Relaxed point defects in Cu2CdSnSeS3 (Cm)

Each is one defect in a periodic cell, named by the atoms that it adds and removes. Nearby atoms may have rearranged, and its site needn't be the most stable one. Unless it was free, the lattice is the bulk crystal's, which may come from another functional.

One S vacancy (Cd6Cu12S17Se6Sn6, charge -2), loosely relaxed in r2SCAN:
47
Lattice="3.9577 -7.9866 -5.5176 4.0259 -7.9866 5.5165 -7.9836 -7.9866 0.0011" pbc="T T T"
S -2.027 -13.973 -4.329
S 1.951 -9.857 -4.322
Cd 2.034 -11.963 -2.858
Sn -2.056 -12.031 -2.842
Sn 2.01 -7.923 -2.826
Cd -1.456 -16.011 -2.728
Sn 1.489 -15.865 -2.481
Se 3.965 -16.104 -1.487
S 0.02 -7.878 -1.363
Se -0.002 -19.967 -1.283
Se -3.856 -15.944 -1.339
S 4.083 -12.007 -1.311
S -3.964 -11.929 -1.316
Se -3.943 -7.959 -1.278
Se -0.097 -11.795 -1.249
Se -0.04 -3.875 -1.147
Cu 3.928 -14.03 -0.181
Cu 4.039 -18.048 -0.055
Cu -4.079 -13.851 -0.078
Cu 3.943 -10.079 -0.063
Cu -0.066 -6.048 0.028
Cu -3.92 -5.873 0.046
Cu 0.001 -22.071 0.056
Cu -3.904 -10.061 0.093
Cu -0.019 -9.671 0.077
Cu 0.019 -1.797 0.08
S 1.697 -14.605 0.219
Cu -0.246 -13.629 0.302
Cu -0.058 -18.315 0.427
S 5.898 -14.016 1.111
S 1.986 -10.197 1.091
S 1.97 -5.966 1.142
S 2.03 -18.107 1.162
S -2.069 -17.841 1.166
S -2.175 -13.95 1.242
S -5.946 -10.033 1.192
S -1.984 -9.745 1.25
S -2.005 -6.076 1.281
Cd 2.08 -15.806 2.421
Cd 2.112 -8.157 2.533
Sn 2.063 -12.393 2.551
Sn 2.009 -4.028 2.64
Sn -1.962 -15.912 2.728
Cd 5.966 -11.98 2.699
Cd -1.76 -11.791 2.679
S -3.912 -15.938 4.207
S 0.162 -11.981 4.255

One Se vacancy (Cd6Cu12S18Se5Sn6, charge -2), loosely relaxed in r2SCAN:
47
Lattice="3.9577 -7.9866 -5.5176 4.0259 -7.9866 5.5165 -7.9836 -7.9866 0.0011" pbc="T T T"
S 1.926 -9.857 -4.34
S -2.144 -14.079 -4.115
Cd 2.01 -11.955 -2.94
Sn -2.057 -11.988 -2.823
Sn 2.37 -7.992 -2.7
Cd -2.564 -16.128 -2.483
S -0.099 -16.021 -1.386
S -4.038 -11.97 -1.359
S 4.088 -12.015 -1.407
S 0.174 -7.936 -1.386
Se -0.246 -3.947 -1.365
Se -0.022 -19.998 -1.259
Se 3.977 -16.065 -1.313
Se -0.046 -11.972 -1.243
Se -3.993 -8.024 -1.233
Cu 4.262 -10.161 -0.138
Cu -0.08 -6.043 -0.129
Cu 3.968 -18.129 0.036
Cu 0.092 -17.864 -0.05
Cu 0.082 -14.16 -0.05
Cu 4.011 -13.928 -0.046
Cu 0.105 -9.83 -0.024
Cu -0.033 -1.928 0.012
Cu -0.003 -22.109 0.106
Cu -4.015 -10.123 0.065
Cu -3.935 -13.531 0.246
Cu -4.127 -6.058 0.241
S 2.3 -9.658 0.697
S -1.906 -17.897 1.122
S -1.962 -14.072 1.129
S 5.956 -14.103 1.146
S 2.026 -13.879 1.085
S -1.941 -9.951 1.118
S 1.96 -5.878 1.066
S 1.967 -18.018 1.224
S -6.026 -9.984 1.227
S -2.014 -6.123 1.167
Sn 1.606 -11.69 2.498
Cd 2.114 -8.009 2.546
Cd 2.183 -15.84 2.634
Sn -5.928 -11.983 2.614
Cd 5.855 -12.042 2.613
Sn -1.999 -15.989 2.69
Cd -1.81 -11.996 2.725
Sn -2.059 -8.05 2.681
S -3.912 -15.962 4.217
S -0.093 -12.169 4.533

One Sn vacancy (Cd6Cu12S18Se6Sn5, charge -4), loosely relaxed in r2SCAN:
47
Lattice="3.9577 -7.9866 -5.5176 4.0259 -7.9866 5.5165 -7.9836 -7.9866 0.0011" pbc="T T T"
S -2.023 -13.936 -4.374
S 1.947 -9.956 -4.347
Cd 2.023 -12.214 -2.988
Sn 1.968 -8.018 -2.866
Cd -1.658 -15.978 -2.76
Sn -2.008 -12.017 -2.823
Se 3.668 -15.983 -1.37
Se -3.985 -15.966 -1.307
S -3.952 -11.989 -1.31
Se -0.01 -11.961 -1.25
S 4.022 -11.993 -1.313
S 0.069 -7.969 -1.323
Se -0.034 -3.972 -1.267
Se -0.051 -19.953 -1.232
S 0.21 -15.952 -1.245
Se -4.056 -7.995 -1.248
Cu 4.003 -17.965 -0.093
Cu 3.962 -13.991 -0.113
Cu 0.006 -22.094 0.007
Cu 0.014 -17.786 0.004
Cu -0.028 -14.122 0.013
Cu -3.995 -13.888 0.016
Cu 3.967 -10.099 -0.011
Cu 0.004 -1.865 0.022
Cu -3.925 -10.129 0.1
Cu -0.074 -9.846 0.06
Cu -0.047 -6.118 0.064
Cu -3.902 -5.866 0.059
S 5.954 -14.071 1.13
S 1.974 -10.025 1.14
S 1.998 -18.089 1.158
S -2.035 -17.912 1.162
S -2.033 -13.983 1.22
S 1.978 -13.871 1.157
S -5.989 -10.051 1.167
S -2.012 -9.762 1.185
S -1.992 -6.209 1.16
S 1.981 -5.928 1.159
Cd -1.921 -19.996 2.63
Cd 2.06 -15.98 2.628
Cd -1.927 -11.729 2.572
Sn -2.01 -15.956 2.658
Sn 1.953 -11.95 2.681
Sn 1.983 -4.001 2.682
Cd 1.824 -7.992 2.804
S -3.941 -15.979 4.177
S 0.054 -11.969 4.217

One Sn vacancy (Cd6Cu12S18Se6Sn5, charge -3, atomic moments summing to 0.8 μB), loosely relaxed in r2SCAN:
47
Lattice="3.9577 -7.9866 -5.5176 4.0259 -7.9866 5.5165 -7.9836 -7.9866 0.0011" pbc="T T T"
S -2.016 -13.933 -4.38
S 1.947 -9.947 -4.348
Cd 2.025 -12.182 -2.965
Sn 1.979 -8.013 -2.864
Cd -1.667 -15.982 -2.797
Sn -2.007 -12.025 -2.819
Se 3.628 -15.976 -1.391
Se -3.968 -15.974 -1.308
S -3.948 -12 -1.311
S 4.029 -12.002 -1.304
S 0.083 -7.974 -1.313
Se -0.031 -3.965 -1.272
Se -0.04 -19.957 -1.246
S 0.171 -15.977 -1.215
Se -0.013 -11.966 -1.238
Se -4.051 -7.993 -1.237
Cu 4.015 -17.93 -0.099
Cu 3.947 -14.006 -0.11
Cu 0.013 -22.088 -0.002
Cu 0.006 -17.814 0.036
Cu -0.061 -14.139 0.006
Cu -4.019 -13.901 0.018
Cu 3.967 -10.096 -0.01
Cu -0.046 -6.077 0.022
Cu -3.883 -5.827 0.047
Cu 0.002 -1.864 0.02
Cu -3.914 -10.135 0.094
Cu -0.074 -9.847 0.067
S 5.955 -14.083 1.117
S -1.983 -6.168 1.14
S 2.014 -18.089 1.173
S -2.028 -17.913 1.16
S -2.043 -13.991 1.212
S 1.972 -13.882 1.166
S -5.984 -10.064 1.16
S 1.98 -10.035 1.154
S -2.014 -9.739 1.191
S 1.971 -5.945 1.178
Cd -1.923 -11.729 2.548
Cd -1.909 -20.014 2.619
Cd 2.071 -15.984 2.648
Sn -2.008 -15.956 2.667
Sn 1.959 -11.961 2.68
Sn 1.983 -4.003 2.685
Cd 1.817 -8.009 2.825
S -3.941 -15.981 4.176
S 0.052 -11.939 4.213

One interstitial S atom (Cd6Cu12S19Se6Sn6, charge -2), loosely relaxed in r2SCAN:
49
Lattice="3.9577 -7.9866 -5.5176 4.0259 -7.9866 5.5165 -7.9836 -7.9866 0.0011" pbc="T T T"
S -2.005 -13.884 -4.291
S 2.002 -9.958 -4.272
Cd -1.852 -15.968 -2.836
Cd 2.078 -12.067 -2.831
Sn -2.029 -11.954 -2.827
Sn 1.981 -7.996 -2.821
Se 0.226 -19.982 -1.387
Se -4.275 -7.983 -1.408
Se -3.975 -15.975 -1.29
S 0.166 -15.921 -1.312
S -3.961 -12.044 -1.318
Se -0.044 -11.998 -1.251
S 4.152 -12.031 -1.328
S 0.013 -7.91 -1.347
Se 3.901 -15.955 -1.074
Se 0.015 -4.002 -1.13
Cu -4.325 -10.086 -0.263
Cu -0.507 -9.797 -0.285
Cu 0.443 -17.881 -0.169
Cu 4.556 -10.168 -0.175
Cu 4.143 -18.159 -0.007
Cu -3.943 -13.904 0.033
Cu 0.001 -1.857 0.023
Cu 0.037 -21.904 0.12
Cu 0.056 -14.097 0.111
Cu 4.021 -13.832 0.104
Cu -3.949 -6.079 0.107
Cu 0.055 -6.11 0.08
S -1.449 -18.026 1.006
S -2.468 -9.866 0.983
S 2.207 -17.999 1.232
S -1.99 -14.157 1.159
S 6 -14.022 1.213
S 2.03 -13.744 1.24
S -6.06 -10.051 1.212
S -1.947 -6.16 1.207
S 2.051 -5.933 1.195
S 0.43 -10.295 1.699
S 3.51 -9.596 1.728
Sn -2.379 -16.228 2.536
Cd -1.533 -11.957 2.489
Cd -1.967 -19.884 2.642
Sn -1.915 -8.143 2.64
Cd 1.924 -15.87 2.666
Sn -5.844 -11.985 2.689
Sn 2.049 -11.74 2.748
Cd 1.995 -7.939 2.841
S 0.214 -12.17 4.442
S -3.931 -15.83 4.483

One interstitial Se atom (Cd6Cu12S18Se7Sn6, charge -2), loosely relaxed in r2SCAN:
49
Lattice="3.9577 -7.9866 -5.5176 4.0259 -7.9866 5.5165 -7.9836 -7.9866 0.0011" pbc="T T T"
S -2.023 -13.834 -4.386
S 1.958 -9.938 -4.257
Cd -1.914 -15.914 -2.952
Sn -2.092 -11.991 -2.839
Sn 1.946 -7.973 -2.794
Cd 1.989 -11.994 -2.735
Cd -2.059 -8.1 -2.736
S 0.105 -15.939 -1.386
Se 0.101 -20.004 -1.332
Se -3.963 -15.902 -1.315
S -4.016 -11.985 -1.31
S 4.09 -11.958 -1.264
Se -4.228 -7.97 -1.318
Se 3.915 -15.987 -1.229
Se -0.17 -12.009 -1.219
S 0.029 -7.897 -1.244
Se -0.091 -3.964 -1.166
Cu 0.474 -17.854 -0.248
Cu 4.738 -10.022 -0.249
Cu -4.149 -10.064 -0.108
Cu -0.434 -9.756 -0.106
Cu 4.133 -18.139 -0.013
Cu 0.043 -14.166 0.049
Cu 3.928 -13.858 0.027
Cu -3.969 -13.835 0.042
Cu -3.993 -5.915 -0.031
Cu 0.024 -6.023 0.08
Cu -0.034 -1.842 0.055
Cu -0.108 -21.832 0.292
S 1.398 -10.707 0.747
S -1.357 -18.002 1.007
S -1.984 -14.151 1.118
S 2.195 -18.05 1.191
S 1.983 -14.09 1.24
S -6.048 -10.045 1.176
S -2.255 -9.927 1.165
S -2.018 -6.022 1.156
S 2.012 -5.844 1.215
S 5.843 -13.982 1.276
Se 3.531 -9.445 1.769
Cd -1.796 -12.085 2.52
Cd -2.02 -19.797 2.64
Sn -2.325 -16.178 2.603
Sn 1.987 -12.028 2.622
Sn -1.966 -7.983 2.608
Sn -5.934 -11.917 2.726
Cd 2.179 -7.65 3.026
S 0.105 -12.009 4.202
S -3.882 -15.756 4.673

One interstitial Se atom (Cd6Cu12S18Se7Sn6, charge -1, atomic moments summing to 0.7 μB), relaxed in r2SCAN:
49
Lattice="3.9577 -7.9866 -5.5176 4.0259 -7.9866 5.5165 -7.9836 -7.9866 0.0011" pbc="T T T"
S -1.993 -13.84 -4.35
S 1.976 -9.936 -4.273
Cd -1.92 -15.93 -2.917
Sn -2.115 -11.976 -2.834
Cd 2.008 -11.999 -2.765
Cd -2.056 -8.082 -2.764
Sn 1.944 -7.984 -2.799
S 0.1 -15.959 -1.357
Se 0.068 -19.983 -1.295
Se -3.984 -15.882 -1.303
S -4.016 -11.972 -1.305
S 4.083 -11.964 -1.267
Se -4.198 -7.963 -1.301
S 0.026 -7.898 -1.263
Se 3.902 -15.989 -1.221
Se -0.156 -12.03 -1.249
Se -0.084 -3.973 -1.177
Cu 4.675 -10.004 -0.288
Cu 0.426 -17.863 -0.167
Cu -4.123 -10.061 -0.083
Cu -0.359 -9.783 -0.131
Cu 4.146 -18.134 -0.022
Cu 0.037 -14.153 0.041
Cu 3.965 -13.863 0.033
Cu -3.973 -13.821 0.049
Cu -3.98 -5.909 -0.013
Cu -0.022 -1.85 0.045
Cu 0.02 -6.03 0.073
Cu -0.053 -21.878 0.254
S 1.478 -10.633 0.791
S -1.456 -17.98 1.03
S -1.986 -14.124 1.125
S -2.199 -9.918 1.149
S 2.208 -18.057 1.191
S 1.993 -14.073 1.202
S 5.896 -14.014 1.246
S -6.035 -10.033 1.172
S -2.007 -6.04 1.162
S 2.01 -5.824 1.2
Se 3.374 -9.5 1.743
Cd -2.019 -19.849 2.638
Sn -2.259 -16.13 2.619
Cd -1.846 -12.054 2.55
Sn -1.98 -7.989 2.626
Sn 1.971 -12.089 2.664
Sn -5.948 -11.903 2.721
Cd 2.137 -7.615 3.001
S 0.08 -12.012 4.212
S -3.877 -15.792 4.598

One interstitial Cd atom (Cd7Cu12S18Se6Sn6, charge +2), relaxed in r2SCAN:
49
Lattice="3.9577 -7.9866 -5.5176 4.0259 -7.9866 5.5165 -7.9836 -7.9866 0.0011" pbc="T T T"
S -2.03 -13.87 -4.371
S 1.962 -9.886 -4.363
Cd -2.052 -15.94 -2.896
Cd 2.02 -12.001 -2.883
Sn -1.996 -11.94 -2.893
Sn 1.958 -7.933 -2.857
Se 3.905 -15.887 -1.413
S -3.909 -11.926 -1.391
Se -0.05 -19.925 -1.256
S -0.06 -15.965 -1.297
S 4.033 -11.957 -1.349
Se -0.036 -11.92 -1.252
Se -4.024 -7.939 -1.307
S 0.022 -7.938 -1.349
Se -0.122 -3.893 -1.338
Se 3.898 -7.977 -1.226
Cu 4.077 -18.076 -0.153
Cu -0.053 -14.066 -0.056
Cu -3.892 -13.815 -0.12
Cu -3.957 -10.06 -0.091
Cu -0.093 -5.978 -0.089
Cu 0.018 -17.843 -0.002
Cu 4.013 -13.828 -0.045
Cu 4.046 -10.101 -0.028
Cu 0.052 -9.82 0.024
Cu -4.027 -5.855 -0.032
Cu -0.018 -21.956 0.072
Cu 0.109 -1.806 0.127
S 2.04 -5.67 0.926
S 2.06 -18.064 1.028
S 1.98 -14.072 0.987
S -1.991 -17.879 1.136
S -2.008 -14.043 1.116
S 5.949 -14.029 1.121
S -2.004 -9.896 1.097
S -2.05 -6.061 1.117
S 2.055 -10.172 1.185
S -5.897 -10.022 1.15
Cd 0.956 -7.766 1.606
Cd -1.913 -19.947 2.618
Cd 2.035 -16.085 2.588
Sn -2.004 -15.957 2.637
Sn 1.926 -12.275 2.563
Cd -1.989 -11.982 2.59
Sn -2.219 -8.008 2.627
Sn -5.985 -11.941 2.67
Cd 2.289 -9.364 3.723
S 0.063 -12.008 4.123
S -3.81 -15.837 4.287

One interstitial Cd atom (Cd7Cu12S18Se6Sn6, charge +1, atomic moments summing to 0.8 μB), relaxed in r2SCAN:
49
Lattice="3.9577 -7.9866 -5.5176 4.0259 -7.9866 5.5165 -7.9836 -7.9866 0.0011" pbc="T T T"
S -2.045 -13.884 -4.372
S 1.963 -9.855 -4.319
Cd -2.065 -15.93 -2.891
Sn -2 -11.955 -2.896
Cd 2.006 -11.985 -2.853
Sn 1.933 -7.896 -2.834
Se 3.994 -15.907 -1.471
S -3.92 -11.913 -1.405
Se -0.062 -19.934 -1.258
S -0.062 -15.998 -1.339
S 4.044 -11.933 -1.344
Se -4.049 -7.921 -1.292
S -0.011 -7.902 -1.343
Se -0.141 -3.876 -1.303
Se -0.061 -11.927 -1.233
Se 3.895 -7.935 -1.223
Cu 4.087 -18.045 -0.113
Cu -0.03 -14.1 -0.054
Cu -3.88 -13.777 -0.097
Cu 4.083 -13.842 -0.105
Cu -3.952 -10.056 -0.1
Cu 0.016 -17.851 -0.002
Cu 4.038 -10.068 -0.024
Cu 0.017 -9.79 0.022
Cu -0.1 -5.973 -0.043
Cu -4.017 -5.84 -0.012
Cu -0.019 -21.983 0.058
Cu 0.1 -1.773 0.153
S 2.058 -14.314 0.802
S 2.032 -5.604 0.908
S 2.045 -18.075 1.047
S -1.992 -17.856 1.138
S -1.99 -14.022 1.124
S 5.967 -13.996 1.141
S 2.038 -10.123 1.12
S -5.892 -9.984 1.148
S -2.015 -9.889 1.11
S -2.055 -6.053 1.15
Cd 1.146 -7.766 1.614
Sn 1.858 -12.425 2.456
Cd 2.01 -16.091 2.592
Cd -1.95 -11.962 2.636
Sn -2.164 -8.007 2.647
Cd -1.978 -19.91 2.657
Sn -2.033 -15.939 2.652
Sn -5.986 -11.897 2.665
Cd 2.299 -9.596 3.697
S -3.9 -15.848 4.231
S 0.018 -11.971 4.215

One interstitial Sn atom (Cd6Cu12S18Se6Sn7, charge +2), loosely relaxed in r2SCAN:
49
Lattice="3.9577 -7.9866 -5.5176 4.0259 -7.9866 5.5165 -7.9836 -7.9866 0.0011" pbc="T T T"
S -2.086 -13.864 -4.392
S 1.955 -9.865 -4.341
Cd 2.016 -11.999 -2.876
Sn -2.008 -11.944 -2.905
Sn -2.067 -19.686 -2.807
Cd -2.033 -15.801 -2.783
Sn 1.932 -7.92 -2.828
Se 4.054 -15.868 -1.542
S -3.915 -11.889 -1.395
Se -0.197 -3.984 -1.36
Se -0.072 -19.951 -1.276
S 0.025 -16.012 -1.334
Se -0.054 -11.961 -1.261
S 4.017 -11.956 -1.323
S 0.014 -7.99 -1.298
Se -4.069 -7.911 -1.302
Se 3.857 -7.976 -1.145
Cu 4.059 -18.071 -0.127
Cu -0.036 -14.117 -0.086
Cu 4.039 -13.892 -0.084
Cu -3.954 -13.774 -0.052
Cu -3.983 -10.014 -0.085
Cu 0.008 -17.879 -0.02
Cu -0.08 -6.084 -0.016
Cu -4.048 -5.847 -0.005
Cu -0.066 -22.024 0.053
Cu 3.972 -10.156 0.079
Cu 0.071 -9.881 0.074
Cu 0.073 -1.543 0.192
S 1.937 -5.2 0.77
S 2.006 -14.258 0.934
S 2.052 -18.081 1.011
S -2.002 -17.877 1.125
S -2.005 -14.037 1.093
S -2.012 -9.902 1.085
S -2.069 -6.056 1.129
S 5.935 -14.017 1.158
S 1.974 -10.446 1.212
S -5.93 -9.801 1.166
Sn 1.771 -7.593 1.469
Sn 1.889 -12.509 2.541
Cd -1.951 -19.919 2.645
Cd 2.026 -16.176 2.638
Sn -2.032 -15.951 2.62
Cd -1.993 -11.967 2.579
Sn -2.095 -8.013 2.605
Cd 2.234 -9.666 3.742
S -3.981 -15.811 4.116
S 0.048 -12.027 4.124

One interstitial Sn atom (Cd6Cu12S18Se6Sn7, charge +1, atomic moments summing to 0.7 μB), loosely relaxed in r2SCAN:
49
Lattice="3.9577 -7.9866 -5.5176 4.0259 -7.9866 5.5165 -7.9836 -7.9866 0.0011" pbc="T T T"
S -2.072 -13.872 -4.385
S 1.939 -9.872 -4.328
Cd 2.019 -12.002 -2.869
Sn -1.997 -11.947 -2.906
Sn -2.048 -19.697 -2.805
Cd -2.054 -15.802 -2.759
Sn 1.912 -7.923 -2.817
Se 4.084 -15.892 -1.583
S -3.918 -11.882 -1.407
Se -0.202 -3.995 -1.36
Se -0.061 -19.969 -1.271
S -0.032 -16.023 -1.292
S 4.03 -11.963 -1.322
Se -0.055 -11.937 -1.266
S -0.012 -7.978 -1.307
Se -4.04 -7.92 -1.325
Se 3.838 -7.967 -1.133
Cu 4.068 -18.075 -0.15
Cu -0.03 -14.101 -0.116
Cu 4.054 -13.929 -0.113
Cu -3.994 -10.003 -0.087
Cu -0.008 -17.894 -0.018
Cu -3.954 -13.747 -0.047
Cu -0.073 -6.11 0.01
Cu -4.047 -5.867 -0.02
Cu -0.058 -22.035 0.074
Cu 3.966 -10.153 0.087
Cu 0.046 -9.823 0.073
Cu 0.066 -1.516 0.242
S 1.931 -5.205 0.783
S 2.016 -14.262 0.909
S 2.058 -18.099 0.988
S -2.003 -17.878 1.126
S -1.991 -14.005 1.068
S -2.025 -9.899 1.081
S -2.063 -6.014 1.106
S 5.931 -14.012 1.17
S 1.947 -10.477 1.174
S -5.928 -9.796 1.18
Sn 1.814 -7.623 1.517
Sn 1.895 -12.514 2.529
Cd -1.966 -19.912 2.643
Cd 2.033 -16.185 2.61
Sn -2.041 -15.923 2.623
Cd -1.992 -11.951 2.566
Sn -2.12 -7.985 2.618
Cd 2.27 -9.673 3.74
S 0.049 -12.04 4.108
S -3.958 -15.817 4.179

S in place of one Sn atom (Cd6Cu12S19Se6Sn5, charge +1, atomic moments summing to 0.8 μB), loosely relaxed in r2SCAN:
48
Lattice="3.9577 -7.9866 -5.5176 4.0259 -7.9866 5.5165 -7.9836 -7.9866 0.0011" pbc="T T T"
S -2.011 -13.899 -4.358
S 1.945 -9.876 -4.419
Cd 2.031 -12.048 -3.017
Cd -1.823 -15.989 -2.881
Sn 1.99 -7.993 -2.871
Sn -2.04 -12.014 -2.787
Cd -1.978 -7.995 -2.773
S 1.819 -15.978 -2.445
S 3.997 -11.982 -1.351
Se -0.02 -19.959 -1.28
Se -3.975 -15.991 -1.297
S -3.982 -12.024 -1.299
Se 0.011 -12.026 -1.267
S 0.109 -7.993 -1.307
Se -0.026 -3.939 -1.263
Se 3.695 -15.97 -1.156
Se -4.102 -7.971 -1.212
S 0.201 -16.003 -1.149
Cu 0.01 -6.045 -0.064
Cu 0.048 -22.08 -0.014
Cu 3.963 -18.104 0.025
Cu -4.023 -13.914 0
Cu 4.002 -13.83 0.013
Cu 3.963 -10.109 -0.023
Cu 0.013 -9.918 -0.027
Cu -3.933 -5.789 0.002
Cu 0.017 -1.847 -0.009
Cu 0.012 -17.931 0.079
Cu 0.031 -14.076 0.1
Cu -3.921 -10.149 0.055
S -1.96 -5.994 0.95
S -1.955 -9.92 1.017
S -2.028 -17.896 1.132
S -2.016 -14.103 1.124
S 5.998 -14.069 1.1
S -5.976 -10.068 1.138
S 1.989 -18.062 1.238
S 2.015 -13.897 1.229
S 1.992 -10.057 1.171
S 1.978 -5.924 1.17
Cd -1.96 -11.922 2.491
Cd -1.921 -19.982 2.593
Sn -2.045 -15.986 2.683
Sn 1.97 -11.958 2.712
Cd 1.892 -7.988 2.677
Sn 1.982 -3.994 2.682
S 0.005 -11.931 4.159
S 3.993 -7.973 4.175

Se in place of one Cd atom (Cd5Cu12S18Se7Sn6, charge +2), loosely relaxed in r2SCAN:
48
Lattice="3.9577 -7.9866 -5.5176 4.0259 -7.9866 5.5165 -7.9836 -7.9866 0.0011" pbc="T T T"
S -2.054 -13.839 -4.352
S 1.952 -9.899 -4.392
Sn -2.04 -11.98 -2.876
Cd 2.016 -11.97 -2.892
Sn 1.963 -7.972 -2.903
Se -1.957 -16.727 -2.647
Se 3.918 -15.937 -1.251
S -3.952 -11.972 -1.325
S 4.029 -11.953 -1.328
Se -0.058 -11.947 -1.259
S 0.083 -7.996 -1.327
Se -0.061 -19.895 -1.225
S 0.059 -15.941 -1.235
Se 3.964 -7.951 -1.239
Se -4.047 -7.941 -1.215
Se -0.055 -4.006 -1.248
Cu -0.008 -1.857 -0.05
Cu 0.045 -21.963 0.02
Cu 3.982 -18.034 -0.037
Cu -0.002 -14.04 -0.012
Cu -3.968 -13.824 0.018
Cu 3.991 -13.827 -0.014
Cu -4 -10.077 -0.046
Cu 3.979 -10.051 0.012
Cu -0.046 -9.859 -0.005
Cu -0.027 -6.127 -0.026
Cu -4.069 -5.835 0.049
Cu 0.035 -17.784 0.079
S -6.022 -10.232 1.045
S 5.976 -14.026 1.111
S 1.993 -13.899 1.146
S 1.973 -10.085 1.138
S -2.012 -6.053 1.127
S 1.994 -6.012 1.105
S 2.016 -18 1.162
S -2.023 -17.858 1.17
S -1.998 -14.037 1.178
S -2.033 -9.9 1.161
Cd -1.932 -19.961 2.628
Sn -2.009 -15.957 2.709
Cd 2.057 -15.955 2.665
Cd -1.929 -11.968 2.675
Sn 1.968 -11.993 2.674
Cd 2.063 -8.053 2.655
Sn -2.017 -7.962 2.658
Sn 1.988 -4.137 2.681
S -3.92 -15.913 4.231
S 0.078 -11.965 4.237

Cu in place of one S atom (Cd6Cu13S17Se6Sn6, charge +1), loosely relaxed in r2SCAN:
48
Lattice="3.9577 -7.9866 -5.5176 4.0259 -7.9866 5.5165 -7.9836 -7.9866 0.0011" pbc="T T T"
S 1.904 -9.924 -4.428
S -2.01 -13.939 -4.349
Cd 2.053 -12.006 -2.943
Sn 2.025 -7.999 -2.928
Cd -1.553 -15.987 -2.791
Sn 1.486 -15.961 -2.785
Sn -2.044 -12.029 -2.828
Se 0.022 -20.003 -1.34
Se -3.906 -15.956 -1.338
Se 3.664 -15.976 -1.327
S -3.965 -11.961 -1.313
S 4.041 -11.977 -1.324
Se -0.031 -11.946 -1.266
S 0.144 -7.965 -1.335
Se -0.011 -3.967 -1.27
Se -4.025 -7.966 -1.22
Cu 3.939 -18.053 -0.083
Cu -1.169 -15.986 -0.137
Cu -4.088 -13.872 -0.056
Cu 3.964 -13.905 -0.092
Cu 3.914 -10.075 -0.07
Cu 0.048 -22.097 0.01
Cu -3.973 -10.095 0.049
Cu 0.019 -9.822 -0.01
Cu -0.01 -6.102 -0.019
Cu -3.947 -5.847 0.031
Cu -0.003 -1.868 0.018
Cu -0.038 -18.232 0.262
Cu -0.035 -13.726 0.324
S -2.059 -17.841 1.087
S -2.066 -14.159 1.09
S 5.965 -14.068 1.054
S 1.988 -10.03 1.143
S -1.977 -9.844 1.116
S -1.981 -6.096 1.134
S 1.965 -5.921 1.148
S 1.995 -18.067 1.176
S 2.024 -13.899 1.182
S -5.987 -10.031 1.164
Cd -1.849 -11.901 2.541
Cd -1.912 -20.052 2.602
Sn 1.987 -3.98 2.65
Cd 2.105 -15.991 2.684
Sn 2.016 -11.947 2.681
Cd 1.867 -7.976 2.68
Sn -2.046 -15.997 2.81
S 0.083 -11.981 4.18
S 3.962 -7.989 4.209

Cu in place of one S atom (Cd6Cu13S17Se6Sn6, charge -1), loosely relaxed in r2SCAN:
48
Lattice="3.9577 -7.9866 -5.5176 4.0259 -7.9866 5.5165 -7.9836 -7.9866 0.0011" pbc="T T T"
S -2.03 -14.033 -4.29
S 1.924 -9.86 -4.346
Sn -2.093 -12.06 -2.872
Cd 2.043 -11.979 -2.905
Sn 1.995 -7.925 -2.862
Sn 1.77 -15.974 -2.822
Cd -1.495 -16.065 -2.588
Se 4.005 -16.067 -1.479
Se -0.025 -19.978 -1.279
Se -3.931 -15.941 -1.326
S 4.038 -11.993 -1.312
S -3.996 -11.946 -1.344
Se -0.085 -11.871 -1.296
S 0.053 -7.88 -1.344
Se -4.009 -7.96 -1.247
Se -0.002 -3.81 -1.128
Cu 0.362 -15.846 -0.752
Cu 3.901 -14.003 -0.188
Cu 4.012 -18.041 -0.067
Cu -4.136 -13.855 -0.092
Cu 3.929 -10.061 -0.055
Cu -3.973 -10.086 0.038
Cu 0.035 -9.749 -0.015
Cu -0.026 -5.986 -0.042
Cu -3.983 -5.846 0.03
Cu 0.01 -22.067 0.081
Cu 0.024 -1.757 0.12
Cu -0.085 -18.156 0.268
Cu -0.298 -13.65 0.294
S 1.702 -14.585 0.507
S 1.992 -18.117 1.137
S -2.083 -17.837 1.13
S 5.879 -14.02 1.096
S 1.982 -10.131 1.101
S -1.97 -9.873 1.111
S -1.993 -6.064 1.139
S -2.236 -13.978 1.217
S -5.948 -10.001 1.236
S 1.946 -5.931 1.153
Cd 2.158 -8.101 2.529
Cd 2.074 -15.961 2.59
Sn 2.107 -12.3 2.576
Sn -1.998 -15.93 2.719
Cd 5.944 -11.984 2.665
Cd -1.8 -11.868 2.699
Sn 1.983 -4.008 2.653
S -3.917 -15.924 4.222
S 0.14 -11.968 4.241

Cu in place of one S atom (Cd6Cu13S17Se6Sn6, charge -3), relaxed in r2SCAN:
48
Lattice="3.9577 -7.9866 -5.5176 4.0259 -7.9866 5.5165 -7.9836 -7.9866 0.0011" pbc="T T T"
Cu -1.978 -13.383 -5.101
S 1.956 -9.89 -4.286
Cd -2.465 -15.436 -3.714
Sn -2.029 -12.077 -2.91
Sn 1.964 -7.969 -2.759
Sn 1.88 -16.028 -2.724
Cd 2.003 -11.953 -2.741
S -0.177 -15.994 -1.494
Se -3.87 -15.877 -1.398
Se -0.312 -3.997 -1.39
Se 3.973 -16.088 -1.253
S 4.128 -11.993 -1.32
S -3.974 -11.932 -1.275
S 0.049 -7.922 -1.256
Se 0.082 -20.082 -1.154
Se -0.057 -11.917 -1.151
Se -4.039 -8.052 -1.176
Cu 4.203 -10.026 -0.15
Cu 0.043 -14.176 -0.102
Cu 4.061 -13.911 -0.076
Cu -3.509 -6.052 -0.109
Cu -0.129 -22.284 -0.002
Cu 0.038 -17.795 -0.042
Cu -3.898 -13.835 -0.014
Cu 0.101 -5.986 -0.021
Cu -0.005 -2.004 -0.013
Cu -3.993 -10.162 0.133
Cu 0.028 -9.813 0.068
Cu 3.896 -18.021 0.316
S 2.18 -9.922 0.89
S 2.049 -13.909 1.008
S 2.067 -5.874 1.139
S -1.94 -17.894 1.185
S -1.932 -14.048 1.173
S 5.945 -14.046 1.211
S -6.025 -9.986 1.204
S -1.977 -9.92 1.215
S -1.813 -6.088 1.309
S 1.861 -17.814 1.353
Sn 1.522 -11.844 2.434
Cd 1.988 -8.025 2.485
Sn -2.017 -15.966 2.701
Cd 2.063 -15.737 2.697
Cd -1.662 -12.001 2.729
Sn -5.872 -11.93 2.694
Cd 5.957 -11.952 2.788
S 3.966 -8.11 4.105
S -0.409 -12.102 4.95
